Relaxed point defects in SrZnPF (P4/nmm)

Each is one defect in a periodic cell, named by the atoms that it adds and removes. Nearby atoms may have rearranged, and its site needn't be the most stable one. Unless it was free, the lattice is the bulk crystal's, which may come from another functional.

One F vacancy (F15P16Sr16Zn16, charge +1), loosely relaxed in r2SCAN:
63
Lattice="-8.0257 -8.0257 0 8.0257 -8.0257 0 0 -8.0257 9.0146" pbc="T T T"
Zn -3.019 -13.037 0.008
Zn 0.996 -13.046 0.004
Zn 3.01 -11.054 0.011
Zn -5.015 -11.013 0.013
Zn -7.03 -9.022 0.005
Zn -3.008 -9.022 0.005
Zn 1.008 -9.03 0.007
Zn 5.007 -9.03 0.007
Zn 3.011 -7.021 0.001
Zn -3.008 -5.021 0.004
Zn 1.009 -5.012 0.007
P -1.019 -13.04 1.438
P -0.992 -9.027 1.438
P 3.007 -9.037 1.448
P 7.006 -9.028 1.438
P -0.992 -5.015 1.438
P 3.007 -5.005 1.45
P 3.007 -13.067 1.464
P -5.019 -9.001 1.465
Sr 0.888 -15.047 2.933
Sr -2.891 -7.021 2.935
Sr -3.028 -15.047 3.076
Sr 1.017 -11.052 3.094
Sr 5.002 -11.051 3.094
Sr -7.009 -11.015 3.095
Sr -3.023 -11.016 3.096
Sr 1.023 -7.02 3.075
F 1.116 -16.936 4.506
F -1.005 -15.046 4.477
F 1.118 -13.158 4.504
F 4.899 -13.154 4.505
F -3.006 -13.035 4.506
F -5.017 -11.035 4.531
F -1.003 -11.033 4.504
F 3.009 -11.032 4.53
F 7.022 -11.034 4.504
F 0.996 -9.032 4.506
F 5.019 -9.033 4.507
F -3.127 -8.911 4.506
F -1.001 -7.021 4.478
F 3.009 -7.021 4.504
F 0.996 -5.009 4.506
Sr -0.987 -17.038 5.915
Sr -5.019 -13.059 5.935
Sr -0.986 -13.054 5.914
Sr 7.002 -13.054 5.915
Sr -1.024 -9.013 5.916
Sr 3.007 -9.008 5.936
Sr 3.007 -17.166 6.075
Sr 3.008 -12.925 6.075
P 1.038 -15.047 7.539
P 4.984 -15.047 7.54
P 0.999 -19.072 7.572
P -3.006 -19.048 7.573
P -7.035 -15.046 7.563
P -2.997 -15.047 7.563
P -3.006 -11.046 7.572
P 1 -11.022 7.573
Zn -1.003 -19.06 9.009
Zn -5.017 -15.048 8.99
Zn -0.975 -15.047 8.974
Zn 6.995 -15.047 8.974
Zn -1.003 -11.035 9.009

One P vacancy (F16P15Sr16Zn16, charge -1), relaxed in r2SCAN:
63
Lattice="-8.0257 -8.0257 0 8.0257 -8.0257 0 0 -8.0257 9.0146" pbc="T T T"
Zn 0.993 -13.047 0.015
Zn -7.017 -9.021 0.016
Zn 3.022 -11.068 0.064
Zn 4.988 -9 0.071
Zn -2.992 -5.054 0.068
Zn -1.018 -2.982 0.064
P -0.898 -8.921 1.282
P 2.901 -5.121 1.288
P -1.025 -13.014 1.448
P -4.997 -9.059 1.449
P 2.972 -13.102 1.472
P 7.055 -8.974 1.472
P 3.081 -9.146 1.569
P -1.077 -4.92 1.554
Sr -3.009 -11.034 3.014
Sr 1.003 -7.025 3.011
Sr -3.023 -15.066 3.058
Sr 1.005 -15.051 3.101
Sr -7.041 -11.031 3.085
Sr 1.027 -11.046 3.087
Sr 5.018 -11.037 3.139
Sr -2.995 -7.008 3.062
F -3.038 -13.031 4.46
F -5.001 -11.051 4.466
F -1.015 -11.019 4.467
F -2.985 -9.042 4.463
F 0.996 -9.026 4.497
F -0.993 -7.028 4.491
F 2.998 -7.019 4.486
F 1.005 -5.022 4.498
F -0.99 -19.035 4.568
F -2.997 -17.038 4.559
F 1.009 -17.022 4.597
F 3 -15.06 4.57
F -0.996 -15.039 4.564
F 0.995 -13.078 4.597
F 5.003 -13.061 4.56
F 2.999 -11.067 4.571
Sr -5.023 -13.05 5.944
Sr -0.998 -9.022 5.947
Sr 2.993 -9.015 5.947
Sr -1.025 -17.05 6.002
Sr 3.078 -17.105 5.961
Sr 3.027 -13.05 6.004
Sr 7.037 -13.055 5.953
Sr -1.074 -12.993 5.957
P -3.007 -19.065 7.581
P 1.034 -19.062 7.562
P 5.062 -15.079 7.566
P -7.024 -15.047 7.566
P -3.062 -15.024 7.561
P -3.01 -11.038 7.616
P 0.973 -11.029 7.565
Zn 2.811 -15.18 8.707
Zn -0.801 -14.922 8.69
Zn 1.191 -16.988 8.923
Zn 0.821 -13.112 8.909
Zn -0.97 -19.033 9.002
Zn -2.973 -17.004 9.007
Zn -5.027 -15.065 8.99
Zn 7.031 -15.036 8.989
Zn 4.975 -13.094 9.011
Zn 2.982 -11.062 9.001

One Sr vacancy (F16P16Sr15Zn16, charge -2), relaxed in r2SCAN:
63
Lattice="-8.0257 -8.0257 0 8.0257 -8.0257 0 0 -8.0257 9.0146" pbc="T T T"
Zn -0.973 -15.047 0.049
Zn 1 -9.041 0.003
Zn -5.043 -7.021 0.045
Zn 1.001 -5 0.005
Zn 1.001 -13.066 0.07
Zn -7.024 -9.002 0.068
P -1.028 -13.017 1.439
P 3.032 -13.018 1.438
P -4.993 -9.05 1.437
P 6.997 -9.052 1.438
P -1.008 -9.031 1.436
P 3.009 -9.032 1.435
P -1.008 -5.011 1.436
P 3.011 -5.01 1.435
Sr 1.003 -7.021 3.046
Sr -2.912 -15.046 3.072
Sr 1.004 -11.131 3.075
Sr -3.008 -11.034 3.05
Sr 5.018 -11.035 3.05
Sr -7.021 -10.937 3.074
Sr -3.108 -7.021 3.074
F -3.029 -13.023 4.488
F 5.033 -13.022 4.49
F -4.997 -11.052 4.485
F 7.005 -11.052 4.484
F -1.021 -11.016 4.484
F 3.028 -11.016 4.485
F -2.993 -9.045 4.488
F 1.003 -9.034 4.477
F 4.996 -9.045 4.487
F -1.01 -7.021 4.475
F 3.018 -7.021 4.475
F 1.003 -5.008 4.476
F 1.002 -17.199 4.64
F -1.15 -15.047 4.639
F 3.155 -15.047 4.642
F 1.003 -12.895 4.639
Sr -0.983 -17.033 5.898
Sr 2.986 -17.032 5.9
Sr -0.981 -13.061 5.897
Sr 2.985 -13.061 5.899
Sr -5.02 -13.041 5.921
Sr 7.024 -13.041 5.921
Sr -1.003 -9.028 5.92
Sr 3.007 -9.027 5.921
P -3.007 -19.06 7.512
P -3.008 -11.037 7.512
P 1.003 -19.083 7.576
P -7.022 -15.047 7.57
P -3.034 -15.047 7.575
P 1.003 -15.046 7.591
P 5.044 -15.047 7.577
P 1.004 -11.011 7.576
Zn -3 -21.052 9.009
Zn -1.02 -19.072 8.989
Zn 3.027 -19.073 8.988
Zn -4.998 -19.046 8.987
Zn -3.021 -17.067 9.008
Zn 5.024 -17.069 9.008
Zn -1.016 -15.047 9.003
Zn 3.024 -15.047 9.002
Zn -3.021 -13.028 9.01
Zn -1.02 -11.022 8.988

One Zn vacancy (F16P16Sr16Zn15, charge -2), loosely relaxed in r2SCAN:
63
Lattice="-8.0257 -8.0257 0 8.0257 -8.0257 0 0 -8.0257 9.0146" pbc="T T T"
Zn 1.148 -13.185 0.01
Zn -3.009 -13.041 0.004
Zn -5.012 -11.04 0.039
Zn 3.016 -11.033 0.041
Zn 1.003 -9.028 0.002
Zn 5.018 -9.028 0.002
Zn -6.875 -8.882 0.007
Zn -3.156 -8.881 0.005
Zn -3.154 -5.162 0.008
Zn 1.004 -5.015 0.004
P -0.999 -13.05 1.428
P -1.009 -9.017 1.425
P 7.031 -9.018 1.425
P -1.007 -5.025 1.427
P 3.013 -12.962 1.497
P -5.013 -9.122 1.501
P 3.01 -8.988 1.456
P 3.01 -5.05 1.46
Sr 1.045 -15.044 3.011
Sr -3.042 -7.021 3.009
Sr -2.995 -15.046 3.077
Sr -7.007 -11.044 3.066
Sr -3.019 -11.044 3.065
Sr 1.021 -11.028 3.066
Sr 5.004 -11.029 3.065
Sr 0.995 -7.022 3.078
F 1.008 -17.053 4.493
F -3.007 -17.05 4.517
F -5.013 -15.047 4.507
F -0.965 -15.048 4.471
F 3.014 -15.047 4.494
F -7.023 -13.045 4.52
F -3.008 -13.045 4.518
F 1.008 -13.041 4.498
F 5.015 -13.041 4.496
F -5.013 -11.069 4.537
F -1 -11.034 4.506
F 3.013 -11 4.54
F 7.025 -11.035 4.505
F -3.012 -9.028 4.493
F 1.003 -9.024 4.519
F -1.035 -7.021 4.471
Sr 3.01 -17.062 5.932
Sr -0.993 -17.039 5.949
Sr -0.996 -13.056 5.948
Sr 7.015 -13.056 5.949
Sr 3.012 -13.033 5.934
Sr -1.011 -9.011 5.949
Sr -5.014 -13.076 6
Sr 3.011 -8.991 5.999
P -7.087 -15.044 7.514
P -2.938 -15.045 7.512
P 1.047 -15.047 7.55
P -3.013 -19.057 7.581
P 1.014 -19.067 7.58
P 4.982 -15.048 7.551
P -3.011 -11.039 7.578
P 1.013 -11.031 7.58
Zn -0.998 -15.046 8.94
Zn 7.027 -15.044 8.94
Zn -1 -19.061 9.007
Zn 3.013 -15.045 9.009
Zn -1 -11.035 9.007

One interstitial F atom (F17P16Sr16Zn16, charge -1), relaxed in r2SCAN:
65
Lattice="-8.0257 -8.0257 0 8.0257 -8.0257 0 0 -8.0257 9.0146" pbc="T T T"
Zn -0.992 -15.067 0.012
Zn -3.006 -13.042 0.023
Zn -5.016 -11.031 0.006
Zn -0.996 -11.017 0.016
Zn -7.04 -9.022 0.033
Zn -2.994 -9.019 0.032
Zn 0.981 -9.033 0.032
Zn 5.036 -9.036 0.031
Zn -1.011 -7.039 0.011
Zn 3.01 -7.022 0.001
Zn 0.993 -5.017 0.024
Zn -1.007 -2.993 0.015
P 3.009 -13.03 1.002
P -0.962 -13.044 1.437
P 3.008 -9.065 1.433
P -5.017 -8.983 1.44
P -1.048 -5.017 1.439
P -1.006 -9.027 1.484
P 7.022 -9.031 1.484
P 3.007 -5.014 1.467
Sr -2.996 -15.062 3.069
Sr 4.913 -11.146 3.149
Sr -7.031 -11.025 3.074
Sr -2.999 -11.025 3.072
Sr 0.992 -7.036 3.072
Sr 1.128 -14.933 3.172
Sr 1.113 -11.15 3.15
Sr -3.126 -6.912 3.17
F 3.012 -13.101 3.56
F 1.013 -17.047 4.479
F -0.991 -15.038 4.473
F -7.01 -13.045 4.501
F -3.026 -13.045 4.5
F -5.015 -11.054 4.501
F -0.993 -11.046 4.473
F 7.016 -11.045 4.477
F -3.018 -9.024 4.481
F 1.015 -9.045 4.475
F 5.006 -9.042 4.477
F -1.012 -7.013 4.478
F 3.011 -7.015 4.497
F 3.013 -15.216 4.725
F 0.855 -13.032 4.705
F 5.171 -13.032 4.702
F 3.012 -10.901 4.682
Sr -1.003 -17.054 5.881
Sr 3.013 -13.049 5.949
Sr -1.002 -9.03 5.881
Sr 3.008 -17.137 6.001
Sr -5.019 -13.049 5.955
Sr -1.076 -13.043 5.989
Sr 7.095 -13.043 5.996
Sr 3.009 -8.969 5.986
P 0.947 -19.006 7.488
P -7.071 -15.107 7.488
P -2.956 -15.103 7.486
P -2.95 -10.984 7.487
P -3.001 -19.052 7.602
P 0.993 -15.057 7.601
P 5.029 -15.057 7.6
P 0.998 -11.028 7.602
Zn 3.012 -19.013 8.843
Zn -5.013 -15.089 8.849
Zn 0.952 -21.071 8.869
Zn -2.96 -13.046 8.869

One interstitial P atom (F16P17Sr16Zn16, charge +1), loosely relaxed in r2SCAN:
65
Lattice="-8.0257 -8.0257 0 8.0257 -8.0257 0 0 -8.0257 9.0146" pbc="T T T"
Zn -0.991 -15.05 0.022
Zn 0.996 -13.052 0.005
Zn 5.038 -9.082 0.027
Zn -7.021 -9.022 0.006
Zn -5.036 -7.027 0.021
Zn -3.039 -4.974 0.02
Zn 1.15 -9.221 0.246
Zn 0.861 -4.836 0.217
Zn 3.162 -7.157 0.311
Zn -1.151 -6.899 0.262
P 2.985 -13.068 1.45
P -1.035 -13.023 1.418
P -4.99 -9.054 1.423
P -0.926 -8.97 1.408
P 2.927 -5.075 1.412
P 7.041 -9.012 1.451
P 3.151 -9.174 1.632
P -1.142 -4.889 1.61
Sr -3.005 -11.043 2.872
Sr 1.002 -15.05 3.047
Sr -3.006 -15.106 3.088
Sr -7.081 -11.045 3.07
Sr 1.059 -11.037 3.078
Sr -3.005 -6.968 3.081
Sr 1 -7.027 3.135
Sr 5.02 -11.039 3.224
F -3.132 -13.032 4.341
F -5.006 -11.176 4.321
F -1.015 -10.913 4.331
F -2.879 -9.044 4.331
F 1.018 -17.068 4.449
F 3.017 -15.068 4.443
F -1.012 -15.031 4.452
F 0.983 -13.033 4.452
F 1.023 -9.034 4.529
F -1.009 -7.001 4.532
F 3.011 -7.049 4.529
F 0.974 -5.018 4.528
F -0.979 -19.038 4.596
F -2.977 -17.037 4.605
F 4.986 -13.066 4.604
F 2.99 -11.067 4.595
Sr 3.184 -17.248 5.604
Sr -1.18 -12.858 5.636
Sr -5.047 -13.069 5.917
Sr -0.979 -9.008 5.92
Sr -0.938 -17.001 5.955
Sr 2.943 -13.099 5.951
Sr 7.014 -13.035 5.974
Sr 3.013 -9.039 5.968
P 1.771 -15.748 7.514
P 0.297 -14.383 7.485
P -3.011 -11.034 7.537
P -3.01 -19.06 7.552
P 1.047 -19.073 7.584
P 4.982 -15.094 7.597
P -7.03 -15.046 7.563
P -3 -15.009 7.591
P 0.963 -11.014 7.58
Zn -0.989 -19.06 8.945
Zn 2.995 -11.036 8.943
Zn 3.054 -19.105 9.013
Zn -2.985 -17.049 8.984
Zn 4.982 -13.05 8.981
Zn -1.044 -10.999 9.008

One interstitial P atom (F16P17Sr16Zn16, charge +3), loosely relaxed in r2SCAN:
65
Lattice="-8.0257 -8.0257 0 8.0257 -8.0257 0 0 -8.0257 9.0146" pbc="T T T"
Zn -3.056 -12.967 0.038
Zn -1.026 -10.996 0.015
Zn 3.039 -10.997 0.012
Zn 1.005 -5.111 0.014
Zn -2.96 -4.94 0.037
Zn 1.002 -12.824 0.196
P 1.011 -15.783 0.923
P -5.172 -9.021 1.313
P 7.188 -9.024 1.318
P -1.054 -8.998 1.444
P 3.066 -9 1.444
P -1.025 -13.033 1.477
P 3.033 -13.03 1.474
P -0.983 -4.992 1.453
P 2.992 -4.994 1.452
Sr -3.048 -15.013 3.108
Sr -7.02 -11.062 3.135
Sr -3.019 -11.029 3.067
Sr 1.005 -10.97 3.12
Sr 5.034 -11.03 3.067
Sr -2.967 -6.99 3.106
Sr 1.005 -7.009 3.091
Sr 1.004 -14.904 3.573
F -1.002 -19.043 4.497
F -3.048 -13.007 4.485
F 5.058 -13.008 4.486
F -5.011 -11.02 4.498
F -1.038 -11.018 4.469
F 3.051 -11.022 4.467
F -3.044 -9.023 4.458
F 5.052 -9.022 4.456
F 1.005 -17.083 4.57
F -5.037 -15.026 4.554
F -1.108 -15.038 4.596
F 3.115 -15.039 4.6
F -7.021 -13.061 4.573
F 1.005 -8.993 4.557
F -0.978 -6.997 4.554
F 1.005 -12.869 4.65
Sr -4.998 -12.993 5.929
Sr -1.092 -13.009 5.934
Sr 3.101 -13.011 5.936
Sr 7.007 -12.989 5.929
Sr -1.067 -9.041 5.861
Sr 3.077 -9.045 5.862
Sr -1.013 -17.077 5.961
Sr 3.02 -17.079 5.963
P 1.008 -11.318 7.365
P 1.007 -15.092 7.542
P -2.964 -15.004 7.516
P 4.979 -15.004 7.517
P 1.006 -19.091 7.592
P -3.021 -19.019 7.576
P -2.989 -10.994 7.574
P -7.018 -15.194 7.776
Zn 0.998 -9.508 8.545
Zn -2.965 -16.999 8.92
Zn 4.973 -17.001 8.918
Zn 6.787 -14.856 8.95
Zn -4.775 -14.85 8.94
Zn -0.987 -11.136 8.934
Zn 2.999 -11.133 8.934
Zn 1.005 -17.049 8.999
Zn -0.974 -15.026 8.998
Zn 2.987 -15.028 8.998

One interstitial P atom (F16P17Sr16Zn16, charge -1), loosely relaxed in r2SCAN:
65
Lattice="-8.0257 -8.0257 0 8.0257 -8.0257 0 0 -8.0257 9.0146" pbc="T T T"
Zn 3.043 -11.083 0.005
Zn 5.06 -9.06 0.014
Zn -3.054 -4.989 0.014
Zn -1.034 -2.968 0.006
Zn 3.229 -7.136 0.141
Zn -1.231 -6.919 0.146
Zn 1.09 -9.277 0.176
Zn 0.915 -4.779 0.183
P -0.964 -8.975 1.38
P 2.969 -5.081 1.383
P 2.983 -13.072 1.464
P -1.011 -13.031 1.459
P -5.008 -9.047 1.462
P 7.049 -9.005 1.465
P 3.14 -9.162 1.59
P -1.137 -4.887 1.592
Sr -3.007 -11.039 2.885
Sr 1.005 -7.028 3.026
Sr -3.004 -15.115 3.069
Sr 1.004 -15.051 3.055
Sr -7.086 -11.036 3.074
Sr 1.069 -11.042 3.075
Sr -3.007 -6.959 3.074
Sr 5.018 -11.039 3.257
F -5.009 -11.158 4.349
F -3.128 -13.039 4.353
F -1.008 -10.925 4.351
F -2.888 -9.036 4.352
F 1.021 -17.066 4.461
F 3.019 -15.07 4.463
F -1.013 -15.032 4.468
F 0.982 -13.035 4.463
F 1.028 -9.019 4.487
F 2.995 -7.051 4.481
F -0.985 -7.002 4.483
F 0.977 -5.036 4.485
F -0.971 -19.014 4.628
F -2.959 -17.027 4.628
F 4.964 -13.075 4.632
F 2.981 -11.091 4.629
Sr 3.181 -17.227 5.672
Sr -1.176 -12.879 5.682
Sr -5.067 -13.09 5.919
Sr -0.958 -8.989 5.92
Sr 7.023 -13.048 5.971
Sr 3.008 -9.029 5.97
Sr -0.884 -16.942 6.057
Sr 2.886 -13.16 6.057
P -7.021 -15.053 7.534
P -3.008 -11.037 7.542
P 1.038 -19.207 7.588
P -3.01 -19.065 7.57
P 1.696 -15.807 7.572
P 5.166 -15.076 7.589
P -3.163 -15.024 7.59
P 0.302 -14.294 7.576
P 0.97 -10.898 7.593
Zn -0.938 -23.07 9
Zn 0.998 -21.133 8.987
Zn -0.984 -19.088 8.972
Zn -7.017 -16.994 8.99
Zn -3.036 -17.039 8.986
Zn -5.08 -15.058 9.004
Zn 5.037 -13.066 8.987
Zn 2.991 -11.018 8.974

One interstitial Sr atom (F16P16Sr17Zn16, charge +2), loosely relaxed in r2SCAN:
65
Lattice="-8.0257 -8.0257 0 8.0257 -8.0257 0 0 -8.0257 9.0146" pbc="T T T"
P -1.025 -13.034 1.358
P 3.007 -13.04 1.36
P -5.02 -9.052 1.362
P 6.999 -9.057 1.36
P -1.011 -9.033 1.403
P 2.996 -9.035 1.401
P -1.011 -5.032 1.405
P 2.998 -5.03 1.404
Sr 0.987 -15.058 1.941
Sr -3.064 -15.06 3.025
Sr -7.032 -11.087 3.027
Sr -3.018 -11.047 2.985
Sr 0.994 -11.004 3.027
Sr 5.006 -11.046 2.985
Sr -2.972 -7.033 3.029
Sr 0.995 -7.034 3.008
F -3.053 -13.028 4.436
F 5.039 -13.025 4.437
F -4.999 -11.076 4.434
F 6.987 -11.078 4.433
F -1.038 -11.015 4.434
F 3.026 -11.015 4.436
F -2.986 -9.067 4.436
F 4.971 -9.065 4.436
F 0.994 -9.024 4.455
F -0.994 -7.033 4.455
F 2.983 -7.033 4.454
F 0.994 -5.042 4.453
F 0.99 -17.302 4.647
F -1.239 -15.06 4.626
F 3.241 -15.059 4.641
F 0.991 -12.817 4.646
Sr 1.002 -15.059 4.888
Sr -5.046 -13.07 5.863
Sr 7.032 -13.069 5.863
Sr -0.994 -9.023 5.864
Sr 2.979 -9.021 5.864
Sr -1.205 -17.252 5.984
Sr 3.192 -17.255 5.988
Sr -1.203 -12.867 5.984
Sr 3.19 -12.864 5.988
P 0.992 -19.037 7.485
P -2.982 -15.06 7.482
P 4.973 -15.059 7.483
P 0.994 -11.081 7.489
P -3.021 -19.068 7.558
P -7.032 -15.059 7.573
P 0.995 -15.057 7.627
P -3.019 -11.05 7.558
Zn -4.909 -15.062 8.828
Zn 6.897 -15.058 8.827
Zn 0.99 -20.953 8.852
Zn 0.985 -9.165 8.854
Zn 2.991 -19.05 8.97
Zn -1.01 -19.045 8.968
Zn -3.004 -17.059 8.995
Zn 0.989 -17.091 9.006
Zn 4.988 -17.061 8.988
Zn -1.041 -15.058 8.987
Zn 3.031 -15.059 8.992
Zn -3.004 -13.062 8.992
Zn 4.989 -13.057 8.988
Zn 0.993 -13.028 9.013
Zn -1.009 -11.072 8.971
Zn 2.994 -11.067 8.974

One interstitial Zn atom (F16P16Sr16Zn17, charge +2), loosely relaxed in r2SCAN:
65
Lattice="-8.0257 -8.0257 0 8.0257 -8.0257 0 0 -8.0257 9.0146" pbc="T T T"
Zn -3.01 -9.034 0.002
Zn 1.002 -9.028 0.002
Zn 5.016 -9.026 0.004
Zn 1.002 -1.007 0.002
Zn -2.987 -13.045 0.075
Zn -5.012 -11.009 0.054
Zn 3.013 -7.052 0.055
Zn 0.979 -5.019 0.076
P 3.005 -13.042 1.294
P -1.003 -9.032 1.431
P 7.023 -9.03 1.431
P -0.999 -13.044 1.482
P -5.016 -9.017 1.472
P 3.008 -9.041 1.474
P -1.013 -5.019 1.48
P 3.009 -5.018 1.462
Sr 0.862 -15.188 2.994
Sr 0.865 -10.901 2.996
Sr 5.161 -10.896 2.997
Sr -2.862 -7.168 2.994
Sr -3.029 -15.031 3.111
Sr -6.999 -11.057 3.11
Sr -3.029 -11.058 3.111
Sr 1.026 -7.006 3.11
Zn 3.018 -13.05 3.488
F 3.017 -14.885 4.423
F 1.165 -13.044 4.427
F 4.867 -13.043 4.416
F 3.015 -11.2 4.42
F -1.003 -19.063 4.52
F -3.013 -17.061 4.523
F 1.007 -17.049 4.522
F -5.016 -15.059 4.535
F -0.998 -15.048 4.521
F -7.031 -13.044 4.535
F -3.003 -13.044 4.536
F -5.015 -11.029 4.535
F -0.998 -11.041 4.519
F -3.013 -9.027 4.522
F 1.007 -9.038 4.522
F -1.004 -7.025 4.521
Sr 3.01 -17.028 5.918
Sr -0.977 -13.043 5.918
Sr 6.99 -13.043 5.912
Sr 3.01 -9.06 5.918
Sr -1.004 -17.057 5.965
Sr -5.018 -13.043 5.953
Sr -1.003 -9.033 5.965
Sr 3.005 -13.044 6.386
P -3.011 -19.065 7.591
P 0.997 -19.065 7.569
P -7.028 -15.048 7.568
P -3.002 -15.049 7.569
P 1.007 -15.047 7.593
P 5.015 -15.049 7.591
P -3.003 -11.038 7.57
P 1.006 -11.041 7.594
Zn 3.011 -18.969 8.948
Zn -5.014 -15.14 8.946
Zn 0.906 -21.07 8.978
Zn -1.01 -19.065 9.006
Zn -0.996 -15.049 9.006
Zn 7.016 -15.049 9.005
Zn -2.922 -13.044 8.979
Zn -0.997 -11.039 9.007

F in place of one P atom (F17P15Sr16Zn16, charge +2), relaxed in r2SCAN:
64
Lattice="-8.0257 -8.0257 0 8.0257 -8.0257 0 0 -8.0257 9.0146" pbc="T T T"
Zn 1.001 -13.044 0.013
Zn -7.026 -9.029 0.011
Zn 1.002 -9.196 0.118
Zn -1.15 -7.028 0.094
Zn 3.148 -7.027 0.083
Zn 1.003 -4.879 0.093
P -1.009 -13.04 1.435
P 3.013 -13.041 1.434
P -5.012 -9.033 1.433
P -0.981 -9.005 1.39
P 2.984 -9.006 1.391
P 7.014 -9.037 1.435
P -0.978 -5.048 1.385
P 2.983 -5.047 1.388
Sr -2.982 -15.052 3.107
Sr 1.002 -15.053 3.08
Sr 1.003 -11.071 3.115
Sr -7.022 -11.011 3.11
Sr -3.012 -11.04 3.068
Sr 5.013 -11.043 3.069
Sr -3.039 -7.026 3.113
Sr 1.002 -7.025 3.087
F -3.013 -13.04 4.491
F 5.014 -13.041 4.494
F -5.011 -11.041 4.492
F -1.01 -11.036 4.491
F 3.014 -11.04 4.496
F 7.015 -11.045 4.488
F -3.008 -9.039 4.491
F 1.002 -9.04 4.494
F 5.009 -9.04 4.488
F -1.011 -7.026 4.493
F 3.017 -7.026 4.491
F 1.002 -5.012 4.496
F 1 -17.028 4.565
F -0.975 -15.054 4.56
F 2.977 -15.053 4.56
F 1 -13.079 4.565
Sr -1.04 -17.091 5.918
Sr 3.039 -17.085 5.923
Sr -5.023 -13.054 5.915
Sr 7.026 -13.056 5.916
Sr -1.035 -13.018 5.923
Sr 3.033 -13.024 5.93
Sr -0.998 -9.023 5.916
Sr 3 -9.024 5.916
P -3.011 -19.066 7.533
P 1.003 -19.009 7.544
P -2.949 -15.053 7.538
P 4.963 -15.052 7.542
P 1.003 -11.087 7.545
P -3.009 -11.039 7.533
P -7.021 -15.047 7.568
F 1.061 -14.993 7.761
Zn -2.988 -21.052 8.988
Zn -1.026 -19.093 8.967
Zn 3.032 -19.092 8.967
Zn -3.036 -17.078 8.985
Zn 5.037 -17.078 8.986
Zn 7.021 -15.05 9.013
Zn -5.013 -15.049 9.014
Zn -3.036 -13.027 8.986
Zn -1.023 -11.012 8.967
Zn 3.029 -11.013 8.969

F in place of one P atom (F17P15Sr16Zn16, charge +1, atomic moments summing to 0.4 μB), relaxed in r2SCAN:
64
Lattice="-8.0257 -8.0257 0 8.0257 -8.0257 0 0 -8.0257 9.0146" pbc="T T T"
Zn -1.014 -15.05 0.019
Zn 0.988 -13.029 0.027
Zn -5.007 -7.024 0.013
Zn -3.016 -5.011 0.001
Zn 0.986 -1.023 0.029
Zn 0.964 -9.076 0.125
Zn -0.997 -7.018 0.101
Zn 3.1 -7.021 0.112
Zn 0.962 -4.985 0.126
P 3.006 -13.029 1.434
P -5.019 -9.047 1.431
P 2.977 -9.01 1.427
P 2.977 -5.039 1.435
P -1.024 -13.035 1.456
P -1.018 -9.024 1.469
P 6.998 -9.043 1.454
P -1.021 -5.021 1.48
Sr -3.005 -15.051 3.118
Sr 0.992 -15.052 3.066
Sr 4.993 -11.053 3.122
Sr -7.035 -11.035 3.107
Sr -3.032 -11.024 3.126
Sr 0.99 -11.044 3.107
Sr -2.99 -7.026 3.072
Sr 1.002 -7.025 3.118
F 3.035 -15.052 4.369
F -3.017 -17.06 4.524
F 0.97 -17.055 4.477
F -5.013 -15.051 4.54
F -1.001 -15.052 4.529
F 5.005 -13.059 4.523
F -7.029 -13.04 4.537
F -3.017 -13.044 4.525
F 0.971 -13.047 4.479
F 2.99 -11.053 4.525
F -5.037 -11.026 4.523
F -1.017 -11.039 4.524
F 7.008 -11.04 4.522
F -3.021 -9.018 4.523
F 0.997 -9.038 4.536
F -1.005 -7.025 4.533
Sr -0.992 -17.054 5.934
Sr 2.947 -16.962 5.922
Sr -0.992 -13.052 5.935
Sr 2.951 -13.14 5.925
Sr 7.001 -13.04 5.947
Sr -1.025 -9.038 5.945
Sr -5.019 -13.023 5.951
Sr 3.006 -9.052 5.952
F 1.505 -15.048 6.627
P -3.016 -19.068 7.556
P 0.99 -18.971 7.585
P -7.022 -15.053 7.587
P -2.91 -15.05 7.585
P 4.97 -15.05 7.583
P 0.989 -11.134 7.584
P -3.011 -11.04 7.554
Zn -3.002 -21.051 9.011
Zn -1.027 -19.072 9.001
Zn 3.02 -19.072 8.98
Zn -3.018 -17.066 9.009
Zn 5.024 -17.08 9.001
Zn -1.025 -11.035 9.004
Zn 3.014 -11.037 8.985

F in place of one Sr atom (F17P16Sr15Zn16, charge -3), relaxed in r2SCAN:
64
Lattice="-8.0257 -8.0257 0 8.0257 -8.0257 0 0 -8.0257 9.0146" pbc="T T T"
Zn -3.001 -13.014 0.031
Zn -4.99 -11.024 0.001
Zn -1 -11.033 0.008
Zn 3.062 -11.04 0.011
Zn -3.001 -9.023 0.011
Zn 1.038 -9.027 0.044
Zn -0.996 -6.99 0.026
Zn 3.054 -6.978 0.034
Zn -3.005 -4.971 0.032
Zn 1.046 -13.036 0.102
Zn -5.012 -6.967 0.067
Zn 1.037 -4.974 0.055
P 7.036 -9.029 0.983
P -1.003 -13.034 1.438
P -5.003 -9.018 1.419
P 3.096 -9.009 1.442
P -0.986 -4.94 1.446
P 3.064 -12.989 1.487
P -0.984 -9.006 1.468
P 3.033 -4.983 1.481
Sr 1.029 -11.1 3.073
Sr -3.005 -11.034 3.05
Sr -7.164 -10.723 3.144
Sr -3.076 -6.992 3.077
Sr 1.044 -6.972 3.057
Sr -2.678 -15.188 3.16
Sr 5.138 -10.914 3.197
F -1.155 -17.173 3.553
F -5.002 -11.005 4.438
F 3.049 -7.01 4.447
F -2.975 -13.037 4.451
F 5.05 -13.017 4.495
F -1.004 -10.982 4.485
F 3.033 -10.99 4.48
F -2.96 -9.028 4.494
F 0.996 -9.007 4.477
F -0.988 -7.022 4.485
F 1.01 -4.976 4.453
F 3.158 -15.059 4.616
F 0.998 -12.886 4.605
F -0.985 -19.241 4.728
F -3.194 -17.031 4.754
F -1.081 -14.951 4.843
F 1.091 -17.19 4.855
Sr -5.001 -13.017 5.837
Sr -0.99 -17.039 5.945
Sr 2.99 -13.045 5.861
Sr 3.067 -17.019 5.963
Sr 7.056 -13.115 6.005
Sr -0.954 -12.976 5.956
Sr -0.987 -9.014 5.962
Sr 2.917 -8.998 6.003
P -3.041 -11.072 7.438
P -6.94 -14.958 7.504
P 5.001 -14.978 7.503
P 1.075 -11.059 7.5
P -2.998 -19.057 7.559
P 1.036 -19.071 7.633
P -3.014 -15.014 7.625
P 1.034 -15.025 7.65
Zn 4.993 -17.051 8.848
Zn -0.995 -11.063 8.822
Zn -0.962 -23 8.899
Zn -6.942 -17.013 8.905
